Relaxed point defects in AuP5O13 (P21)

Each is one defect in a periodic cell, named by the atoms that it adds and removes. Nearby atoms may have rearranged, and its site needn't be the most stable one. Unless it was free, the lattice is the bulk crystal's, which may come from another functional.

One interstitial H atom (Au8HO104P40, charge +1), loosely relaxed in r2SCAN+rVV10:
153
Lattice="-9.6481 0 0.4129 -4.8241 9.1096 0.2064 -2.3264 0 -21.9629" pbc="T T T"
P -4.743 2.296 -21.556
O -5.961 3.293 -21.564
O -8.344 3.297 -21.497
O -10.802 3.312 -21.374
P -9.571 2.411 -21.313
O -13.186 3.311 -21.252
O -9.554 5.755 -20.985
P -7.144 8.211 -21.05
O -14.379 5.762 -20.778
P -11.964 8.209 -20.841
O -7.138 0.495 -20.636
O -11.928 0.502 -20.448
O -4.675 1.982 -20.033
O -7.094 7.096 -19.966
O -9.489 1.902 -19.892
O -11.925 7.084 -19.763
O -9.461 8.558 -19.279
P -4.629 0.812 -18.98
O -14.293 8.517 -19.044
P -9.452 0.77 -18.753
O -7.064 3.26 -18.783
O -11.86 3.264 -18.581
O -5.855 5.742 -18.427
P -7.048 6.751 -18.424
O -8.281 5.798 -18.332
O -10.679 5.747 -18.216
P -11.878 6.748 -18.22
O -3.401 1.177 -18.107
O -13.103 5.786 -18.123
O -5.809 1.148 -18.035
O -8.228 1.171 -17.913
P -6.997 2.153 -17.861
O -10.631 1.153 -17.847
P -11.826 2.158 -17.656
O -6.977 7.824 -17.462
P -9.428 5.387 -17.344
O -11.813 7.826 -17.264
O -4.575 3.964 -17.198
P -14.255 5.367 -17.145
O -9.392 3.988 -16.968
O -6.887 2.36 -16.32
O -9.382 6.446 -16.214
O -11.693 2.365 -16.116
O -14.21 6.406 -15.995
O -9.231 8.937 -15.592
O -6.984 4.803 -15.53
O -14.057 8.913 -15.435
O -11.822 4.804 -15.32
P -7.083 3.404 -15.164
P -9.461 7.59 -15.131
P -11.909 3.404 -14.957
P -14.287 7.577 -14.941
O -3.635 2.89 -14.801
O -6.061 7.315 -14.744
O -8.461 2.902 -14.594
O -10.884 7.307 -14.53
O -6.043 2.869 -14.119
O -8.452 7.029 -14.05
O -10.867 2.874 -13.91
O -13.281 7.043 -13.846
P -4.563 2.884 -13.521
P -6.984 7.282 -13.469
P -9.387 2.892 -13.315
P -11.814 7.282 -13.259
O -4.378 1.556 -12.855
O -4.324 4.161 -12.775
O -6.917 8.636 -12.825
O -9.196 1.562 -12.655
O -6.626 6.049 -12.693
O -9.151 4.171 -12.571
O -11.739 8.635 -12.611
O -11.47 6.045 -12.482
Au -4.878 1.371 -10.867
Au -7.306 8.805 -10.799
Au -9.69 1.386 -10.666
Au -4.72 4.247 -10.735
Au -7.116 5.95 -10.7
Au -12.135 8.807 -10.587
Au -9.534 4.246 -10.532
Au -11.947 5.941 -10.486
O -5.358 1.451 -8.863
O -7.684 8.706 -8.76
O -10.172 1.456 -8.666
O -5.099 4.04 -8.701
O -7.628 6.096 -8.709
O -9.908 4.047 -8.502
O -12.463 6.093 -8.496
O -12.515 8.703 -8.548
P -5.019 2.679 -8.075
P -7.443 7.419 -8.034
P -9.839 2.686 -7.879
P -12.273 7.416 -7.821
O -3.556 2.431 -7.478
O -5.959 7.4 -7.441
O -8.377 2.434 -7.271
O -10.786 7.395 -7.234
O -5.951 2.681 -6.796
O -8.368 7.417 -6.751
O -10.77 2.692 -6.606
O -13.19 7.415 -6.532
P -2.536 3.006 -6.421
P -4.925 7.919 -6.383
P -7.365 3.031 -6.222
P -9.747 7.914 -6.182
O -5.021 0.2 -6.003
O -9.839 0.207 -5.8
O -7.575 4.394 -5.799
O -12.397 4.36 -5.562
O -2.61 1.884 -5.306
O -5.141 6.866 -5.237
O -7.473 1.943 -5.063
O -9.953 6.859 -5.036
O -7.421 8.517 -4.379
P -2.547 0.801 -4.206
O -4.964 3.249 -4.09
O -12.285 8.564 -4.149
P -7.368 0.848 -3.988
O -9.813 3.248 -3.877
O -3.762 5.711 -3.651
P -5 6.676 -3.692
O -6.18 5.663 -3.481
P -9.819 6.674 -3.49
O -8.586 5.7 -3.435
O -1.268 1.144 -3.349
O -11.006 5.668 -3.288
O -3.671 1.222 -3.187
O -6.102 1.179 -3.124
P -4.894 2.186 -3.12
O -8.457 1.291 -2.879
P -9.773 2.193 -2.898
O -4.944 7.808 -2.799
O -9.776 7.807 -2.6
P -7.369 5.353 -2.538
P -12.193 5.362 -2.343
O -2.538 3.994 -2.247
O -7.367 3.982 -2.033
O -4.898 2.531 -1.575
O -7.336 6.523 -1.498
O -9.75 2.538 -1.348
O -12.156 6.532 -1.299
H -7.739 1.377 -1.25
O -4.88 5.06 -0.939
O -9.726 5.072 -0.733
O -2.443 1.234 -0.565
P -4.826 3.675 -0.514
O -7.29 1.28 -0.363
P -9.745 3.694 -0.286
P -7.268 6.847 0.037
O -6.051 7.836 0.035
O -8.478 7.839 0.145
P -12.092 6.845 0.238
O -10.881 7.849 0.238
O -13.299 7.848 0.343

One interstitial H atom (Au8HO104P40, charge -1), loosely relaxed in r2SCAN+rVV10:
153
Lattice="-9.6481 0 0.4129 -4.8241 9.1096 0.2064 -2.3264 0 -21.9629" pbc="T T T"
P -4.72 2.298 -21.544
O -5.938 3.29 -21.536
O -8.334 3.285 -21.436
P -9.549 2.297 -21.32
O -10.763 3.293 -21.337
O -13.156 3.29 -21.23
P -7.12 8.227 -21.062
O -9.533 5.803 -20.986
P -11.939 8.236 -20.869
O -14.351 5.799 -20.771
O -7.098 0.503 -20.612
O -11.92 0.496 -20.397
O -4.648 1.957 -20.015
O -7.079 7.077 -20.008
O -9.482 1.979 -19.784
O -11.88 7.086 -19.82
O -9.431 8.523 -19.289
P -4.59 0.775 -18.983
O -14.279 8.554 -19.039
P -9.428 0.808 -18.736
O -6.986 3.215 -18.736
O -11.841 3.223 -18.537
O -5.793 5.696 -18.547
P -6.996 6.693 -18.484
O -8.214 5.727 -18.392
O -13.033 5.698 -18.271
O -10.607 5.702 -18.337
P -11.819 6.683 -18.302
O -3.355 1.113 -18.107
O -5.763 1.083 -18.015
O -8.183 1.138 -17.867
P -6.943 2.099 -17.826
O -10.578 1.145 -17.742
P -11.803 2.121 -17.609
O -6.917 7.742 -17.496
P -9.385 5.319 -17.433
O -4.517 3.93 -17.284
P -14.186 5.317 -17.283
O -11.777 7.723 -17.302
O -9.359 3.918 -17.07
O -6.8 2.308 -16.277
O -9.371 6.391 -16.313
O -14.087 6.423 -16.207
O -11.767 2.356 -16.056
O -6.944 4.816 -15.79
O -11.625 4.879 -15.61
O -9.109 8.852 -15.64
O -13.916 8.839 -15.362
P -7.003 3.477 -15.235
P -9.354 7.503 -15.197
P -11.84 3.562 -15.036
P -14.147 7.456 -15.028
O -5.901 7.083 -14.871
O -3.581 3.379 -14.789
O -8.401 3.056 -14.639
O -10.738 7.274 -14.505
O -8.299 6.87 -14.207
O -5.98 3.122 -14.13
O -10.804 3.09 -13.956
O -13.135 6.788 -14.015
P -6.844 7.205 -13.618
P -4.481 3.029 -13.503
P -9.321 3.024 -13.36
P -11.755 7.174 -13.305
O -6.768 8.615 -13.131
O -4.257 1.668 -13.047
O -9.188 1.661 -12.752
O -6.5 6.052 -12.725
O -11.889 8.521 -12.673
O -4.318 4.231 -12.617
O -9.033 4.257 -12.564
O -11.375 5.968 -12.499
Au -8.232 8.713 -11.596
Au -9.66 1.49 -10.769
Au -7.058 6.171 -10.746
Au -4.731 4.267 -10.629
H -9.443 8.11 -10.573
Au -12.405 8.649 -10.647
Au -9.404 4.331 -10.507
Au -11.848 5.854 -10.482
Au -5.009 0.417 -9.986
O -10.073 1.514 -8.781
O -7.704 6.383 -8.826
O -5.802 1.81 -8.7
O -5.083 4.27 -8.605
O -12.692 8.544 -8.566
O -9.853 4.094 -8.475
O -12.34 5.973 -8.472
O -7.477 8.978 -8.398
P -7.418 7.587 -7.969
P -9.837 2.704 -7.913
P -5.179 2.925 -7.947
P -12.287 7.314 -7.81
O -3.733 2.482 -7.42
O -5.958 7.235 -7.358
O -8.422 2.449 -7.199
O -10.809 7.458 -7.237
O -10.892 2.612 -6.739
O -8.406 7.339 -6.711
O -6.036 3.094 -6.63
O -13.181 7.255 -6.507
P -2.592 2.984 -6.446
P -4.901 7.841 -6.386
P -9.748 7.923 -6.173
P -7.509 3.102 -6.09
O -4.998 0.22 -6.022
O -9.78 0.151 -5.888
O -12.366 4.345 -5.571
O -7.918 4.392 -5.597
O -2.632 1.866 -5.328
O -5.107 6.872 -5.171
O -7.442 1.907 -5.06
O -10.026 6.897 -5.01
O -7.418 8.521 -4.366
P -2.588 0.808 -4.193
O -12.255 8.547 -4.147
O -5.005 3.257 -4.02
P -7.412 0.827 -3.949
O -9.86 3.238 -3.843
O -3.763 5.688 -3.607
P -4.992 6.664 -3.64
O -6.188 5.661 -3.475
P -9.852 6.694 -3.473
O -8.596 5.756 -3.427
O -1.355 1.183 -3.298
O -11.008 5.655 -3.266
O -3.749 1.195 -3.211
O -6.175 1.199 -3.063
P -4.956 2.176 -3.067
O -8.578 1.204 -2.972
P -9.798 2.178 -2.866
O -4.946 7.78 -2.729
O -9.819 7.818 -2.571
P -7.387 5.365 -2.539
P -12.185 5.34 -2.31
O -2.528 3.974 -2.221
O -7.399 3.995 -2.047
O -4.887 2.5 -1.527
O -7.322 6.538 -1.503
O -9.734 2.519 -1.331
O -12.142 6.526 -1.286
O -4.88 5.024 -0.913
O -9.701 5.04 -0.694
O -2.437 1.23 -0.547
P -4.849 3.645 -0.457
O -7.266 1.219 -0.312
P -9.676 3.656 -0.253
P -7.247 6.881 0.022
O -6.028 7.869 0.015
O -8.456 7.879 0.111
P -12.069 6.876 0.238
O -10.856 7.871 0.222
O -13.28 7.867 0.335

One interstitial H atom (Au8HO104P40, atomic moments summing to 0.9 μB), loosely relaxed in r2SCAN+rVV10:
153
Lattice="-9.6481 0 0.4129 -4.8241 9.1096 0.2064 -2.3264 0 -21.9629" pbc="T T T"
P -4.709 2.3 -21.592
O -5.921 3.296 -21.585
O -8.316 3.281 -21.493
P -9.536 2.302 -21.39
O -10.748 3.297 -21.39
O -13.139 3.282 -21.286
P -7.126 8.221 -21.066
O -9.532 5.781 -20.973
P -11.953 8.226 -20.855
O -14.347 5.788 -20.763
O -7.096 0.499 -20.612
O -11.921 0.494 -20.412
O -4.645 1.976 -20.055
O -7.08 7.09 -19.984
O -9.481 1.982 -19.851
O -11.931 7.093 -19.776
O -9.453 8.551 -19.273
O -14.276 8.557 -19.066
P -4.618 0.816 -19.005
P -9.444 0.822 -18.801
O -7.032 3.276 -18.78
O -11.876 3.276 -18.549
P -7.064 6.751 -18.453
O -5.872 5.737 -18.428
O -8.296 5.792 -18.375
O -10.705 5.725 -18.258
P -11.884 6.756 -18.245
O -3.4 1.172 -18.103
O -13.124 5.814 -18.121
O -5.795 1.154 -18.047
O -8.221 1.185 -17.907
P -6.989 2.152 -17.881
O -10.621 1.154 -17.841
P -11.819 2.145 -17.66
O -7.007 7.811 -17.475
P -9.448 5.397 -17.394
O -11.795 7.819 -17.272
O -4.563 4.029 -17.123
P -14.271 5.412 -17.137
O -9.391 4.017 -16.959
O -6.871 2.379 -16.328
O -9.429 6.519 -16.319
O -11.696 2.353 -16.105
O -14.262 6.509 -16.032
O -6.945 4.853 -15.601
O -9.209 8.935 -15.476
O -11.754 4.821 -15.355
O -14.013 8.969 -15.341
P -7.057 3.46 -15.218
P -9.459 7.553 -15.143
P -11.862 3.426 -14.982
P -14.283 7.617 -14.919
O -3.599 2.977 -14.787
O -6.046 7.403 -14.68
O -8.434 3.004 -14.61
O -10.872 7.251 -14.519
O -8.43 6.861 -14.161
O -6.017 2.947 -14.149
O -10.83 2.891 -13.921
O -13.277 6.982 -13.874
P -4.551 2.971 -13.544
P -7.033 7.214 -13.469
P -9.349 2.95 -13.329
P -11.823 7.242 -13.268
O -4.359 1.648 -12.862
O -4.341 4.237 -12.763
O -9.111 1.619 -12.682
O -6.617 5.958 -12.736
O -7.164 8.474 -12.684
O -9.154 4.226 -12.569
O -11.779 8.6 -12.63
O -11.498 6.009 -12.475
Au -8.74 8.102 -11.163
Au -4.852 1.48 -10.894
Au -9.564 1.442 -10.692
Au -4.748 4.262 -10.733
Au -7.033 5.976 -10.731
Au -12.119 8.769 -10.576
Au -9.525 4.296 -10.521
Au -11.968 5.914 -10.477
H -9.891 7.742 -10.178
O -5.343 1.496 -8.908
O -7.473 6.118 -8.763
O -10.063 1.487 -8.721
O -5.064 4.06 -8.719
O -7.522 8.739 -8.707
O -9.861 4.077 -8.487
O -12.464 6.057 -8.498
O -12.443 8.66 -8.526
P -4.976 2.696 -8.078
P -7.328 7.452 -8.046
P -9.77 2.699 -7.891
P -12.21 7.366 -7.799
O -3.511 2.446 -7.522
O -5.853 7.328 -7.41
O -8.314 2.463 -7.285
O -10.714 7.289 -7.272
O -5.888 2.707 -6.806
O -8.299 7.276 -6.776
O -10.728 2.649 -6.643
O -13.094 7.377 -6.499
P -2.484 2.996 -6.443
O -4.934 0.154 -6.15
P -7.31 2.991 -6.184
P -9.654 7.845 -6.234
P -14.49 7.896 -5.957
O -9.745 0.196 -5.833
O -7.521 4.338 -5.717
O -12.333 4.363 -5.617
O -2.598 1.891 -5.336
O -5.065 6.88 -5.202
O -7.389 1.827 -5.136
O -9.914 6.865 -5.04
O -7.389 8.533 -4.417
P -2.54 0.812 -4.214
O -4.981 3.238 -4.095
O -12.201 8.502 -4.132
P -7.356 0.791 -3.972
O -9.8 3.237 -3.901
P -4.955 6.677 -3.658
O -3.731 5.696 -3.625
O -6.152 5.683 -3.484
P -9.785 6.679 -3.492
O -8.555 5.706 -3.442
O -1.294 1.178 -3.344
O -10.978 5.683 -3.292
O -3.693 1.209 -3.233
O -6.116 1.181 -3.107
P -4.913 2.18 -3.115
O -8.517 1.215 -3.014
P -9.742 2.18 -2.919
O -4.909 7.802 -2.761
O -9.73 7.811 -2.602
P -7.339 5.353 -2.543
O -2.488 3.979 -2.258
P -12.149 5.351 -2.33
O -7.331 3.981 -2.058
O -4.857 2.525 -1.584
O -7.312 6.521 -1.496
O -9.7 2.526 -1.387
O -12.118 6.521 -1.289
O -4.856 5.042 -0.944
O -9.685 5.043 -0.744
O -2.433 1.218 -0.577
P -4.83 3.658 -0.504
O -7.257 1.217 -0.373
P -9.66 3.658 -0.306
P -7.252 6.857 0.033
O -6.042 7.857 0.03
O -8.469 7.842 0.137
P -12.07 6.861 0.24
O -10.865 7.868 0.233
O -13.292 7.841 0.334
